Relaxed point defects in MnNiCo3Al5 (R3m)

Each is one defect in a periodic cell, named by the atoms that it adds and removes. Nearby atoms may have rearranged, and its site needn't be the most stable one. Unless it was free, the lattice is the bulk crystal's, which may come from another functional.

One Mn vacancy (Al35Co21Mn6Ni7, net moment 35.2 μB), relaxed in r2SCAN:
69
Lattice="-2.0394 -5.8873 8.3831 -6.1183 -1.1775 -8.3831 4.0789 -4.7099 -8.3831" pbc="T T T"
Al -2.039 -5.887 -14.184
Co -2.039 -5.887 -11.757
Al -2.025 -8.232 -10.998
Al -4.077 -4.727 -10.998
Al -0.016 -4.702 -10.998
Co -4.061 -7.139 -9.952
Co 0.056 -7.012 -9.952
Co -2.113 -3.51 -9.952
Al -4.09 -9.611 -9.293
Al -2.039 -5.887 -9.333
Al 2.211 -5.801 -9.293
Al -4.239 -2.25 -9.293
Mn -2.1 -8.294 -8.422
Mn 0.075 -4.736 -8.422
Mn -4.093 -4.632 -8.422
Al -0.031 -7.103 -7.45
Al -4.096 -7.019 -7.45
Al -1.991 -3.54 -7.45
Ni -4.093 -9.353 -6.689
Ni -2.039 -5.887 -6.729
Ni 1.989 -5.933 -6.689
Ni -4.014 -2.376 -6.689
Al -2.04 -8.244 -5.774
Al -4.08 -4.709 -5.774
Al 0.002 -4.709 -5.774
Co -2.051 -10.605 -5.06
Co -6.119 -3.518 -5.06
Co 2.052 -3.538 -5.06
Co -4.077 -7.067 -5.022
Co 0.001 -7.062 -5.022
Co -2.042 -3.533 -5.022
Al -0.008 -9.425 -4.166
Al -6.119 -5.878 -4.166
Al -2.039 -5.887 -4.156
Al 0.008 -2.359 -4.166
Al -4.089 -9.415 -4.145
Al 2.041 -5.899 -4.145
Al -4.07 -2.348 -4.145
Co -2.043 -8.24 -3.373
Co -4.076 -4.708 -3.373
Co 0 -4.714 -3.373
Co 2.038 -8.262 -3.339
Co -6.134 -8.231 -3.339
Co -2.022 -1.169 -3.339
Al -4.081 -7.061 -2.599
Al -0.003 -7.069 -2.599
Al -2.035 -3.533 -2.599
Co -0.08 -9.389 -1.643
Co -2.039 -5.887 -1.596
Co -6.051 -5.833 -1.643
Co 0.014 -2.44 -1.643
Al -2.09 -8.234 -0.957
Al 0.018 -4.757 -0.957
Al -4.047 -4.67 -0.957
Mn 0.023 -7.141 -0.021
Mn -4.156 -7.047 -0.021
Mn -1.985 -3.475 -0.021
Al 0.159 -9.526 0.871
Al -6.29 -5.972 0.871
Al -2.039 -5.887 0.917
Al 0.013 -2.164 0.871
Ni -1.977 -8.26 1.633
Ni -4.125 -4.755 1.633
Ni -0.016 -4.647 1.633
Al -4.061 -7.07 2.623
Al -0.004 -7.047 2.623
Al -2.053 -3.545 2.623
Co -2.039 -5.887 3.366
Al -2.039 -5.887 5.835
